Relaxed surfaces of KTi4O4N2 (P21/m)

Miller indices refer to the conventional cell with roughly a = 5.2 Å, b = 6.0 Å, c = 9.0 Å, beta = 101.0°. A slab's termination, or an adsorbate's site, needn't be the most stable one. Unless it was free, the lattice is the bulk crystal's, which may come from another functional.

A (001) slab (2 K, 4 N, 8 O and 8 Ti atoms), relaxed in RPBE:
22
Lattice="5.2144 0 0 0 6.0241 0 0 0 24.5695" pbc="T T F"
K 0.787 1.506 8.004
O 1.625 0.006 9.99
O 4.263 1.506 9.98
O 1.625 3.006 9.99
O 4.223 4.518 10.027
Ti 2.469 4.518 10.956
Ti 2.549 1.506 11.094
Ti 5.091 3.017 11.073
Ti 5.091 6.019 11.073
N 3.373 0 12.285
N 0.737 1.506 12.297
N 3.373 3.012 12.285
N 0.794 4.518 12.273
Ti 1.654 0.005 13.496
Ti 1.654 3.007 13.496
Ti 4.196 4.518 13.475
Ti 4.276 1.506 13.613
O 2.523 1.506 14.542
O 5.121 3.019 14.579
O 2.482 4.518 14.589
O 5.121 6.018 14.579
K 0.744 4.518 16.565

A (001) slab with CO added as an adsorbate (1 C, 4 K, 8 N, 17 O and 16 Ti atoms), relaxed in RPBE with the first 26 atoms held:
46
Lattice="5.2144 6.0241 0 -5.2144 6.0241 0 0 0 24.5695" pbc="T T F"
K 0.787 1.506 6.754
K 0.787 7.53 6.754
O -0.952 1.506 8.73
O 1.625 3.006 8.74
O -3.59 6.031 8.74
O 1.625 6.031 8.74
O -0.952 7.53 8.73
O 1.625 9.03 8.74
O -0.992 4.518 8.777
O -0.992 10.542 8.777
Ti -2.745 4.518 9.706
Ti 2.469 4.518 9.706
Ti -0.123 3.017 9.823
Ti -0.123 6.019 9.823
Ti 5.091 6.019 9.823
Ti -2.665 7.53 9.844
Ti 2.549 7.53 9.844
Ti -0.123 9.041 9.823
N 0.737 1.506 11.047
N -1.842 3.012 11.035
N 0.794 4.518 11.023
N -1.842 6.024 11.035
N 3.373 6.024 11.035
N 0.737 7.53 11.047
N -1.842 9.036 11.035
N 0.794 10.542 11.023
Ti -1.016 4.518 12.227
Ti -3.558 6.03 12.246
Ti 1.656 6.029 12.248
Ti 1.656 9.03 12.245
Ti -1.017 10.543 12.222
Ti 1.656 3.008 12.25
Ti -0.934 1.507 12.366
Ti -0.935 7.531 12.364
O -0.097 3.018 13.328
O -2.735 4.518 13.339
O 2.482 4.518 13.335
O -0.097 6.019 13.325
O 5.118 6.017 13.331
O -2.695 7.531 13.291
O 2.52 7.53 13.291
O -0.097 9.043 13.329
K 0.742 10.534 15.309
K 0.753 4.539 15.35
C 0.68 5.124 18.426
O 0.641 5.345 19.56

A (001) slab with CO added as an adsorbate (1 C, 4 K, 8 N, 17 O and 16 Ti atoms), relaxed in RPBE with the first 26 atoms held:
46
Lattice="5.2144 6.0241 0 -5.2144 6.0241 0 0 0 24.5695" pbc="T T F"
K 0.787 1.506 6.754
K 0.787 7.53 6.754
O -0.952 1.506 8.73
O 1.625 3.006 8.74
O -3.59 6.031 8.74
O 1.625 6.031 8.74
O -0.952 7.53 8.73
O 1.625 9.03 8.74
O -0.992 4.518 8.777
O -0.992 10.542 8.777
Ti -2.745 4.518 9.706
Ti 2.469 4.518 9.706
Ti -0.123 3.017 9.823
Ti -0.123 6.019 9.823
Ti 5.091 6.019 9.823
Ti -2.665 7.53 9.844
Ti 2.549 7.53 9.844
Ti -0.123 9.041 9.823
N 0.737 1.506 11.047
N -1.842 3.012 11.035
N 0.794 4.518 11.023
N -1.842 6.024 11.035
N 3.373 6.024 11.035
N 0.737 7.53 11.047
N -1.842 9.036 11.035
N 0.794 10.542 11.023
Ti 1.658 3.006 12.244
Ti -1.017 4.52 12.226
Ti -3.557 6.03 12.244
Ti 1.656 9.031 12.249
Ti -1.018 10.541 12.226
Ti 1.655 6.028 12.25
Ti -0.935 1.507 12.364
Ti -0.934 7.529 12.367
O -0.098 3.017 13.323
O -2.734 4.52 13.338
O 2.482 4.517 13.338
O -0.097 6.016 13.331
O 5.116 6.018 13.325
O -2.695 7.53 13.291
O 2.52 7.53 13.29
O -0.096 9.045 13.331
K 0.743 4.464 15.34
K 0.749 10.588 15.325
C 0.412 1.997 17.37
O 0.367 0.847 17.538
